Relaxed structures from a DFT study of As substituting for Si at the Σ9 (221)[1-10] symmetric tilt grain boundary in fluorite CoSi2

They can include metastable forms and reference structures, such as a clean host or a free molecule. Learned potentials proposed many of the starting structures, and made any amorphous part.

A periodic cell (AsCo84Si167), relaxed in r2SCAN with the first 42 atoms held:
252
Lattice="11.276 0 0 0 11.276 0 0 0 24.9794" pbc="T T T"
Si 0.94 6.16 0.242
Si 4.698 6.16 0.242
Si 8.457 6.16 0.242
Co 2.819 4.987 0.597
Co 6.578 4.987 0.597
Co 10.336 4.987 0.597
Si 0.94 3.656 0.816
Si 4.698 3.656 0.816
Si 8.457 3.656 0.816
Si 2.819 9.243 1.074
Si 6.578 9.243 1.074
Si 10.336 9.243 1.074
Co 0.94 8.095 1.354
Co 4.698 8.095 1.354
Co 8.457 8.095 1.354
Si 2.819 6.859 1.876
Si 6.578 6.859 1.876
Si 10.336 6.859 1.876
Si 0.94 1.265 1.994
Si 4.698 1.265 1.994
Si 8.457 1.265 1.994
Si 0.94 6.903 22.986
Si 4.698 6.903 22.986
Si 8.457 6.903 22.986
Si 2.819 1.221 23.104
Si 6.578 1.221 23.104
Si 10.336 1.221 23.104
Co 0.94 2.457 23.626
Co 4.698 2.457 23.626
Co 8.457 2.457 23.626
Si 2.819 3.605 23.905
Si 6.578 3.605 23.905
Si 10.336 3.605 23.905
Si 0.94 9.294 24.164
Si 4.698 9.294 24.164
Si 8.457 9.294 24.164
Co 2.819 10.625 24.382
Co 6.578 10.625 24.382
Co 10.336 10.625 24.382
Si 0.94 0.522 24.738
Si 4.698 0.522 24.738
Si 8.457 0.522 24.738
Co 2.82 0.002 2.104
Co 6.578 0.002 2.105
Co 10.338 0.002 2.105
Si 2.819 4.384 2.749
Si 6.578 4.383 2.748
Si 10.336 4.383 2.748
Si 0.941 9.982 2.717
Si 4.699 9.982 2.717
Si 8.458 9.983 2.715
Co 0.94 3.136 3.109
Co 4.699 3.136 3.109
Co 8.458 3.135 3.11
Si 2.82 1.871 3.572
Si 6.579 1.871 3.573
Si 10.338 1.871 3.572
Si 0.941 7.499 3.614
Si 4.699 7.499 3.614
Si 8.458 7.5 3.614
Co 2.82 6.267 4.075
Co 6.579 6.267 4.072
Co 10.337 6.267 4.072
Si 2.822 10.659 4.41
Si 6.58 10.661 4.411
Si 10.34 10.661 4.411
Si 0.94 5.002 4.497
Si 4.7 5.003 4.497
Si 8.458 5.002 4.498
Co 0.944 9.409 4.887
Co 4.701 9.409 4.886
Co 8.461 9.412 4.881
Si 0.945 2.521 5.353
Si 4.703 2.521 5.353
Si 8.462 2.525 5.357
Si 2.823 8.148 5.393
Si 6.584 8.152 5.386
Si 10.338 8.152 5.385
Co 2.825 1.254 5.759
Co 6.583 1.258 5.761
Co 10.342 1.258 5.761
Si 0.944 0.005 6.218
Si 4.706 0.005 6.218
Si 8.463 0.005 6.217
Si 2.825 5.632 6.266
Si 6.589 5.632 6.263
Si 10.336 5.632 6.263
Co 0.947 4.372 6.719
Co 4.704 4.372 6.72
Co 8.463 4.379 6.726
Si 2.826 3.109 7.13
Si 6.585 3.113 7.131
Si 10.343 3.112 7.131
Si 0.943 8.766 7.1
Si 4.71 8.766 7.1
Si 8.465 8.772 7.099
Co 2.827 7.505 7.607
Co 6.593 7.507 7.604
Co 10.337 7.507 7.604
Si 2.829 0.637 7.982
Si 6.589 0.642 7.988
Si 10.346 0.642 7.988
Si 0.906 6.239 8.03
Si 4.749 6.239 8.031
Si 8.466 6.252 8.08
Co 0.944 10.651 8.415
Co 4.716 10.651 8.415
Co 8.468 10.658 8.412
Si 0.957 3.768 8.915
Si 4.7 3.768 8.915
Si 8.467 3.77 8.917
Si 6.595 9.42 8.872
Si 10.341 9.42 8.872
Si 2.83 9.466 8.856
Co 2.83 2.487 9.376
Co 6.584 2.51 9.38
Co 10.352 2.51 9.38
Si 0.947 1.252 9.745
Si 4.714 1.252 9.745
Si 8.468 1.264 9.737
As 2.83 6.921 9.788
Si 6.59 6.936 9.775
Si 10.346 6.936 9.775
Co 0.943 5.632 10.381
Co 4.714 5.632 10.383
Co 8.466 5.639 10.391
Si 2.829 4.312 10.545
Si 6.585 4.38 10.496
Si 10.349 4.381 10.496
Si 0.95 10.053 10.613
Si 4.715 10.053 10.613
Si 8.47 10.068 10.61
Co 2.833 8.82 11.142
Co 6.604 8.831 11.132
Co 10.337 8.832 11.132
Si 8.471 7.674 11.419
Si 0.913 7.693 11.461
Si 4.753 7.693 11.462
Si 2.832 1.959 11.679
Si 6.585 1.986 11.675
Si 10.354 1.986 11.675
Co 0.951 0.642 11.895
Co 4.712 0.642 11.895
Co 8.47 0.665 11.889
Si 2.832 10.743 12.253
Si 6.6 10.759 12.254
Si 10.34 10.759 12.253
Si 2.838 5.114 12.745
Si 6.602 5.115 12.737
Si 10.349 5.115 12.737
Co 0.959 6.284 13.091
Co 4.715 6.284 13.092
Co 8.475 6.293 13.094
Si 2.835 7.621 13.31
Si 6.599 7.619 13.312
Si 10.346 7.619 13.312
Si 0.953 2.027 13.566
Si 4.717 2.027 13.566
Si 8.473 2.036 13.567
Co 2.835 3.172 13.846
Co 6.593 3.181 13.848
Co 10.352 3.181 13.848
Si 0.956 4.411 14.368
Si 4.712 4.411 14.368
Si 8.472 4.416 14.369
Si 2.833 10.012 14.492
Si 6.592 10.008 14.486
Si 10.351 10.008 14.486
Co 0.952 11.271 14.599
Co 4.714 11.27 14.599
Co 8.471 11.272 14.587
Si 2.832 1.289 15.21
Si 6.591 1.292 15.209
Si 10.349 1.292 15.209
Si 0.954 6.889 15.242
Si 4.713 6.889 15.242
Si 8.471 6.89 15.245
Co 2.832 8.137 15.601
Co 6.591 8.138 15.602
Co 10.35 8.138 15.602
Si 2.832 3.775 16.107
Si 6.591 3.776 16.108
Si 10.35 3.776 16.108
Si 0.952 9.402 16.068
Si 4.711 9.402 16.069
Si 8.469 9.404 16.065
Co 0.953 5.006 16.565
Co 4.71 5.006 16.565
Co 8.469 5.007 16.566
Si 0.95 0.611 16.905
Si 4.71 0.611 16.905
Si 8.468 0.611 16.901
Si 2.831 6.271 16.994
Si 6.589 6.271 16.995
Si 10.349 6.271 16.995
Co 2.829 1.862 17.376
Co 6.589 1.862 17.375
Co 10.345 1.862 17.376
Si 2.828 8.748 17.848
Si 6.587 8.749 17.848
Si 10.346 8.748 17.848
Si 0.949 3.121 17.881
Si 4.708 3.121 17.881
Si 8.466 3.122 17.881
Co 0.948 10.015 18.256
Co 4.707 10.015 18.256
Co 8.465 10.016 18.253
Si 2.826 11.269 18.714
Si 6.585 11.27 18.714
Si 10.344 11.27 18.714
Si 0.948 5.641 18.759
Si 4.706 5.641 18.759
Si 8.465 5.641 18.76
Co 2.826 6.895 19.218
Co 6.585 6.895 19.218
Co 10.344 6.895 19.218
Si 2.825 2.512 19.592
Si 6.584 2.513 19.592
Si 10.342 2.513 19.592
Si 0.946 8.162 19.625
Si 4.704 8.162 19.625
Si 8.463 8.162 19.624
Co 0.945 3.772 20.096
Co 4.703 3.772 20.096
Co 8.462 3.773 20.097
Si 0.943 10.64 20.478
Si 4.702 10.64 20.478
Si 8.461 10.64 20.477
Si 2.823 5.023 20.569
Si 6.581 5.023 20.569
Si 10.34 5.023 20.569
Co 2.822 0.627 20.908
Co 6.581 0.628 20.907
Co 10.339 0.628 20.907
Si 0.941 1.859 21.365
Si 4.7 1.859 21.365
Si 8.459 1.859 21.365
Si 2.822 7.508 21.405
Si 6.58 7.508 21.405
Si 10.339 7.508 21.405
Co 0.942 8.773 21.87
Co 4.7 8.773 21.87
Co 8.459 8.773 21.87
Si 2.82 10.02 22.233
Si 6.579 10.02 22.233
Si 10.337 10.02 22.233
Si 0.942 4.344 22.263
Si 4.7 4.344 22.263
Si 8.459 4.345 22.263
Co 2.82 5.64 22.876
Co 6.578 5.64 22.875
Co 10.337 5.64 22.875

A periodic cell (AsCo84Si167), relaxed in r2SCAN with the first 42 atoms held:
252
Lattice="11.276 0 0 0 11.276 0 0 0 24.9794" pbc="T T T"
Si 0.94 6.16 0.242
Si 4.698 6.16 0.242
Si 8.457 6.16 0.242
Co 2.819 4.987 0.597
Co 6.578 4.987 0.597
Co 10.336 4.987 0.597
Si 0.94 3.656 0.816
Si 4.698 3.656 0.816
Si 8.457 3.656 0.816
Si 2.819 9.243 1.074
Si 6.578 9.243 1.074
Si 10.336 9.243 1.074
Co 0.94 8.095 1.354
Co 4.698 8.095 1.354
Co 8.457 8.095 1.354
Si 2.819 6.859 1.876
Si 6.578 6.859 1.876
Si 10.336 6.859 1.876
Si 0.94 1.265 1.994
Si 4.698 1.265 1.994
Si 8.457 1.265 1.994
Si 0.94 6.903 22.986
Si 4.698 6.903 22.986
Si 8.457 6.903 22.986
Si 2.819 1.221 23.104
Si 6.578 1.221 23.104
Si 10.336 1.221 23.104
Co 0.94 2.457 23.626
Co 4.698 2.457 23.626
Co 8.457 2.457 23.626
Si 2.819 3.605 23.905
Si 6.578 3.605 23.905
Si 10.336 3.605 23.905
Si 0.94 9.294 24.164
Si 4.698 9.294 24.164
Si 8.457 9.294 24.164
Co 2.819 10.625 24.382
Co 6.578 10.625 24.382
Co 10.336 10.625 24.382
Si 0.94 0.522 24.738
Si 4.698 0.522 24.738
Si 8.457 0.522 24.738
Co 2.82 0.003 2.102
Co 6.578 0.003 2.101
Co 10.337 0.003 2.102
Si 2.819 4.383 2.748
Si 6.578 4.383 2.748
Si 10.336 4.383 2.748
Si 0.94 9.984 2.712
Si 4.699 9.984 2.713
Si 8.457 9.984 2.713
Co 0.94 3.135 3.109
Co 4.699 3.135 3.11
Co 8.457 3.135 3.11
Si 2.82 1.871 3.573
Si 6.579 1.871 3.573
Si 10.337 1.871 3.573
Si 0.94 7.499 3.613
Si 4.699 7.499 3.614
Si 8.457 7.5 3.614
Co 2.82 6.266 4.071
Co 6.578 6.267 4.072
Co 10.337 6.267 4.071
Si 2.822 10.663 4.408
Si 6.58 10.663 4.408
Si 10.339 10.663 4.409
Si 0.941 5.003 4.495
Si 4.7 5.003 4.498
Si 8.458 5.003 4.498
Co 0.943 9.414 4.877
Co 4.702 9.414 4.879
Co 8.459 9.414 4.879
Si 0.944 2.523 5.354
Si 4.703 2.524 5.356
Si 8.46 2.524 5.356
Si 2.823 8.155 5.378
Si 6.581 8.153 5.383
Si 10.339 8.155 5.379
Co 2.824 1.258 5.762
Co 6.582 1.256 5.761
Co 10.341 1.259 5.762
Si 0.944 0.005 6.214
Si 4.703 0.004 6.219
Si 8.462 0.004 6.22
Si 2.825 5.632 6.263
Si 6.582 5.634 6.263
Si 10.34 5.632 6.263
Co 0.945 4.378 6.718
Co 4.705 4.378 6.723
Co 8.461 4.378 6.723
Si 2.825 3.114 7.129
Si 6.583 3.111 7.128
Si 10.342 3.114 7.129
Si 0.946 8.765 7.091
Si 4.709 8.769 7.094
Si 8.46 8.769 7.094
Co 2.831 7.508 7.591
Co 6.584 7.507 7.601
Co 10.338 7.508 7.591
Si 2.83 0.639 7.987
Si 6.587 0.634 7.986
Si 10.344 0.639 7.988
Si 0.947 6.26 8.049
Si 4.716 6.251 8.06
Si 8.454 6.251 8.06
Co 0.95 10.649 8.407
Co 4.708 10.648 8.416
Co 8.467 10.648 8.416
Si 0.948 3.769 8.906
Si 4.707 3.766 8.912
Si 8.465 3.766 8.912
Si 2.831 9.418 8.865
Si 6.588 9.416 8.875
Si 10.344 9.418 8.864
Co 2.829 2.508 9.381
Co 6.587 2.498 9.375
Co 10.345 2.508 9.381
Si 0.949 1.266 9.736
Si 4.707 1.254 9.739
Si 8.468 1.254 9.74
Si 2.88 6.918 9.733
Si 10.294 6.918 9.733
Si 6.587 6.937 9.769
Co 0.948 5.645 10.322
Co 4.715 5.637 10.382
Co 8.456 5.637 10.381
Si 2.826 4.384 10.493
Si 6.586 4.368 10.487
Si 10.347 4.385 10.494
Si 0.951 10.115 10.59
Si 4.711 10.055 10.615
Si 8.468 10.055 10.615
Co 2.837 8.825 11.126
Co 6.59 8.82 11.139
Co 10.342 8.825 11.125
As 0.952 7.66 11.405
Si 4.713 7.67 11.42
Si 8.466 7.67 11.419
Si 2.83 1.988 11.68
Si 6.589 1.983 11.676
Si 10.347 1.988 11.68
Co 0.95 0.659 11.897
Co 4.707 0.655 11.891
Co 8.469 0.654 11.892
Si 6.588 10.757 12.249
Si 2.831 10.755 12.252
Si 10.345 10.754 12.252
Si 2.853 5.092 12.743
Si 6.6 5.094 12.725
Si 10.346 5.091 12.744
Co 0.96 6.282 13.105
Co 4.729 6.274 13.085
Co 8.469 6.274 13.085
Si 6.597 7.61 13.305
Si 2.887 7.585 13.365
Si 10.306 7.585 13.366
Si 0.958 2.029 13.577
Si 4.715 2.023 13.572
Si 8.477 2.023 13.573
Co 2.837 3.173 13.862
Co 6.596 3.169 13.852
Co 10.354 3.172 13.863
Si 0.957 4.41 14.376
Si 4.72 4.405 14.371
Si 8.47 4.405 14.371
Si 2.835 10 14.483
Si 6.594 9.999 14.48
Si 10.353 10 14.483
Co 0.956 11.262 14.592
Co 4.714 11.261 14.593
Co 8.473 11.262 14.594
Si 2.835 1.281 15.213
Si 6.593 1.281 15.211
Si 10.351 1.281 15.213
Si 4.718 6.882 15.243
Si 8.471 6.882 15.242
Si 0.957 6.883 15.256
Co 2.835 8.134 15.613
Co 6.593 8.131 15.599
Co 10.352 8.134 15.613
Si 2.834 3.773 16.116
Si 6.593 3.77 16.112
Si 10.352 3.773 16.116
Si 0.954 9.4 16.071
Si 4.715 9.398 16.069
Si 8.47 9.398 16.069
Co 0.954 5.003 16.573
Co 4.713 5.003 16.566
Co 8.47 5.003 16.566
Si 0.953 0.607 16.904
Si 4.712 0.606 16.903
Si 8.469 0.606 16.904
Si 2.834 6.265 17.002
Si 6.591 6.267 16.998
Si 10.348 6.265 17.002
Co 2.831 1.856 17.378
Co 6.589 1.856 17.377
Co 10.348 1.856 17.379
Si 6.588 8.745 17.846
Si 0.951 3.116 17.884
Si 4.71 3.117 17.882
Si 8.467 3.117 17.882
Si 2.83 8.746 17.854
Si 10.347 8.746 17.854
Co 0.949 10.014 18.258
Co 4.709 10.012 18.256
Co 8.465 10.012 18.256
Si 2.829 11.265 18.716
Si 6.586 11.266 18.716
Si 10.344 11.265 18.716
Si 0.949 5.639 18.764
Si 4.708 5.638 18.761
Si 8.466 5.638 18.761
Co 2.828 6.893 19.222
Co 6.586 6.893 19.218
Co 10.344 6.893 19.222
Si 2.826 2.51 19.594
Si 6.584 2.511 19.592
Si 10.343 2.51 19.594
Si 0.947 8.16 19.627
Si 4.706 8.16 19.627
Si 8.463 8.16 19.627
Co 0.945 3.77 20.099
Co 4.704 3.77 20.097
Co 8.463 3.77 20.097
Si 0.944 10.639 20.48
Si 4.703 10.639 20.479
Si 8.461 10.638 20.479
Si 2.824 5.021 20.572
Si 6.582 5.021 20.57
Si 10.341 5.021 20.572
Co 2.823 0.626 20.909
Co 6.581 0.627 20.908
Co 10.339 0.626 20.909
Si 0.942 1.857 21.367
Si 4.701 1.858 21.366
Si 8.459 1.858 21.366
Si 2.822 7.508 21.407
Si 6.581 7.508 21.406
Si 10.339 7.508 21.408
Co 0.942 8.773 21.871
Co 4.7 8.773 21.871
Co 8.459 8.773 21.871
Si 2.82 10.019 22.233
Si 6.579 10.02 22.233
Si 10.337 10.019 22.233
Si 0.942 4.344 22.265
Si 4.7 4.344 22.264
Si 8.459 4.344 22.264
Co 2.82 5.64 22.877
Co 6.579 5.64 22.875
Co 10.337 5.64 22.877

A periodic cell (AsCo84Si167), relaxed in r2SCAN with the first 42 atoms held:
252
Lattice="11.276 0 0 0 11.276 0 0 0 24.9794" pbc="T T T"
Si 0.94 6.16 0.242
Si 4.698 6.16 0.242
Si 8.457 6.16 0.242
Co 2.819 4.987 0.597
Co 6.578 4.987 0.597
Co 10.336 4.987 0.597
Si 0.94 3.656 0.816
Si 4.698 3.656 0.816
Si 8.457 3.656 0.816
Si 2.819 9.243 1.074
Si 6.578 9.243 1.074
Si 10.336 9.243 1.074
Co 0.94 8.095 1.354
Co 4.698 8.095 1.354
Co 8.457 8.095 1.354
Si 2.819 6.859 1.876
Si 6.578 6.859 1.876
Si 10.336 6.859 1.876
Si 0.94 1.265 1.994
Si 4.698 1.265 1.994
Si 8.457 1.265 1.994
Si 0.94 6.903 22.986
Si 4.698 6.903 22.986
Si 8.457 6.903 22.986
Si 2.819 1.221 23.104
Si 6.578 1.221 23.104
Si 10.336 1.221 23.104
Co 0.94 2.457 23.626
Co 4.698 2.457 23.626
Co 8.457 2.457 23.626
Si 2.819 3.605 23.905
Si 6.578 3.605 23.905
Si 10.336 3.605 23.905
Si 0.94 9.294 24.164
Si 4.698 9.294 24.164
Si 8.457 9.294 24.164
Co 2.819 10.625 24.382
Co 6.578 10.625 24.382
Co 10.336 10.625 24.382
Si 0.94 0.522 24.738
Si 4.698 0.522 24.738
Si 8.457 0.522 24.738
Co 2.82 0.001 2.103
Co 6.578 0.002 2.103
Co 10.337 0.002 2.103
Si 2.818 4.379 2.746
Si 6.577 4.379 2.747
Si 10.336 4.38 2.747
Si 0.94 9.981 2.714
Si 4.699 9.981 2.714
Si 8.457 9.981 2.714
Co 0.939 3.133 3.108
Co 4.698 3.133 3.108
Co 8.457 3.133 3.11
Si 2.82 1.868 3.574
Si 6.578 1.868 3.572
Si 10.337 1.868 3.572
Si 0.94 7.493 3.613
Si 4.699 7.493 3.613
Si 8.457 7.493 3.613
Co 2.819 6.26 4.07
Co 6.578 6.26 4.071
Co 10.337 6.26 4.072
Si 2.821 10.656 4.408
Si 6.58 10.656 4.408
Si 10.338 10.656 4.408
Si 0.94 4.996 4.5
Si 4.699 4.997 4.5
Si 8.457 4.997 4.502
Co 0.941 9.407 4.88
Co 4.702 9.406 4.88
Co 8.46 9.406 4.88
Si 0.943 2.516 5.353
Si 4.702 2.515 5.352
Si 8.46 2.517 5.355
Si 2.822 8.147 5.377
Si 6.581 8.145 5.382
Si 10.339 8.145 5.382
Co 6.582 1.25 5.759
Co 2.823 1.251 5.76
Co 10.34 1.25 5.759
Si 0.944 11.274 6.213
Si 4.703 11.273 6.213
Si 8.461 11.273 6.216
Si 2.823 5.616 6.261
Si 6.581 5.617 6.263
Si 10.341 5.618 6.264
Co 0.945 4.364 6.724
Co 4.701 4.363 6.723
Co 8.461 4.366 6.728
Si 2.824 3.098 7.137
Si 6.582 3.1 7.133
Si 10.341 3.1 7.133
Si 0.944 8.749 7.093
Si 4.706 8.748 7.092
Si 8.463 8.75 7.092
Co 2.825 7.486 7.586
Co 6.587 7.486 7.595
Co 10.34 7.487 7.596
Si 2.828 0.625 7.983
Si 6.588 0.623 7.982
Si 10.343 0.623 7.982
Si 0.945 6.238 8.066
Si 4.707 6.238 8.065
Si 8.464 6.235 8.075
Co 0.948 10.64 8.405
Co 4.708 10.639 8.405
Co 8.466 10.636 8.41
Si 2.828 9.403 8.844
Si 0.946 3.745 8.911
Si 4.707 3.745 8.91
Si 8.464 3.748 8.917
Si 6.592 9.399 8.855
Si 10.34 9.4 8.856
Co 2.827 2.478 9.393
Co 6.585 2.48 9.381
Co 10.345 2.48 9.381
Si 0.946 1.235 9.749
Si 4.71 1.235 9.748
Si 8.466 1.236 9.741
Si 2.827 6.903 9.749
Si 6.588 6.908 9.76
Si 10.342 6.908 9.761
Co 0.94 5.614 10.368
Co 4.71 5.614 10.366
Co 8.463 5.614 10.393
Si 6.583 4.348 10.497
Si 10.343 4.348 10.497
Si 2.826 4.369 10.482
Si 0.919 10.023 10.573
Si 4.74 10.023 10.573
Si 8.468 10.036 10.607
Co 2.83 8.775 11.077
Co 6.591 8.797 11.114
Co 10.345 8.797 11.115
Si 0.948 7.644 11.394
Si 4.713 7.644 11.393
Si 8.469 7.655 11.405
Si 6.576 1.947 11.676
Si 10.358 1.948 11.677
Si 2.829 2.018 11.688
Co 0.957 0.617 11.906
Co 4.7 0.618 11.905
Co 8.467 0.631 11.892
Si 6.599 10.72 12.247
Si 10.335 10.72 12.248
As 2.829 10.651 12.309
Si 2.842 5.099 12.72
Si 6.612 5.116 12.723
Si 10.349 5.116 12.723
Co 0.959 6.273 13.075
Co 4.724 6.273 13.075
Co 8.479 6.294 13.09
Si 2.839 7.579 13.302
Si 6.591 7.623 13.294
Si 10.362 7.623 13.294
Si 0.95 2.024 13.575
Si 4.728 2.022 13.577
Si 8.476 2.031 13.554
Co 2.838 3.168 13.837
Co 6.601 3.182 13.833
Co 10.351 3.182 13.834
Si 0.958 4.409 14.359
Si 4.717 4.408 14.358
Si 8.475 4.418 14.363
Si 6.592 10.036 14.497
Si 10.358 10.036 14.498
Co 8.475 0.013 14.608
Si 2.837 10.09 14.577
Co 0.931 0.04 14.696
Co 4.741 0.039 14.699
Si 2.835 1.306 15.232
Si 6.611 1.312 15.225
Si 10.336 1.312 15.224
Si 0.957 6.897 15.223
Si 4.717 6.897 15.223
Si 8.475 6.898 15.235
Co 6.594 8.142 15.59
Co 10.354 8.142 15.59
Co 2.836 8.156 15.571
Si 2.835 3.783 16.104
Si 6.594 3.784 16.101
Si 10.352 3.785 16.101
Si 0.944 9.403 16.08
Si 4.726 9.403 16.081
Si 8.472 9.41 16.061
Co 0.957 5.017 16.553
Co 4.712 5.017 16.553
Co 8.472 5.016 16.56
Si 0.947 0.636 16.946
Si 4.717 0.636 16.947
Si 8.47 0.624 16.914
Si 2.833 6.285 16.982
Si 6.591 6.279 16.989
Si 10.351 6.279 16.989
Co 2.831 1.884 17.398
Co 6.599 1.885 17.392
Co 10.339 1.885 17.391
Si 2.831 8.756 17.841
Si 6.591 8.753 17.845
Si 10.347 8.753 17.844
Si 0.947 3.139 17.884
Si 4.713 3.139 17.884
Si 8.468 3.144 17.89
Co 0.949 10.016 18.265
Co 4.71 10.016 18.266
Co 8.467 10.019 18.252
Si 6.589 0.001 18.713
Si 10.344 0.001 18.713
Si 2.828 11.273 18.714
Si 0.95 5.646 18.752
Si 4.708 5.646 18.752
Si 8.466 5.646 18.757
Co 2.828 6.901 19.209
Co 6.586 6.899 19.214
Co 10.345 6.899 19.214
Si 2.826 2.526 19.606
Si 6.586 2.524 19.603
Si 10.342 2.524 19.603
Si 0.947 8.164 19.627
Si 4.706 8.164 19.627
Si 8.464 8.167 19.622
Co 0.944 3.783 20.1
Co 4.706 3.783 20.1
Co 8.463 3.784 20.104
Si 0.944 10.643 20.484
Si 4.703 10.643 20.484
Si 8.461 10.642 20.477
Si 2.824 5.031 20.568
Si 6.582 5.032 20.571
Si 10.341 5.032 20.571
Co 2.822 0.632 20.908
Co 6.582 0.631 20.908
Co 10.339 0.631 20.908
Si 0.942 1.865 21.365
Si 4.701 1.864 21.365
Si 8.46 1.864 21.366
Si 2.822 7.51 21.402
Si 6.581 7.511 21.404
Si 10.34 7.511 21.404
Co 0.942 8.774 21.872
Co 4.7 8.774 21.872
Co 8.459 8.774 21.869
Si 2.82 10.023 22.233
Si 6.579 10.022 22.232
Si 10.338 10.022 22.232
Si 0.942 4.348 22.267
Si 4.701 4.348 22.266
Si 8.459 4.348 22.269
Co 2.82 5.642 22.875
Co 6.579 5.643 22.879
Co 10.338 5.643 22.879
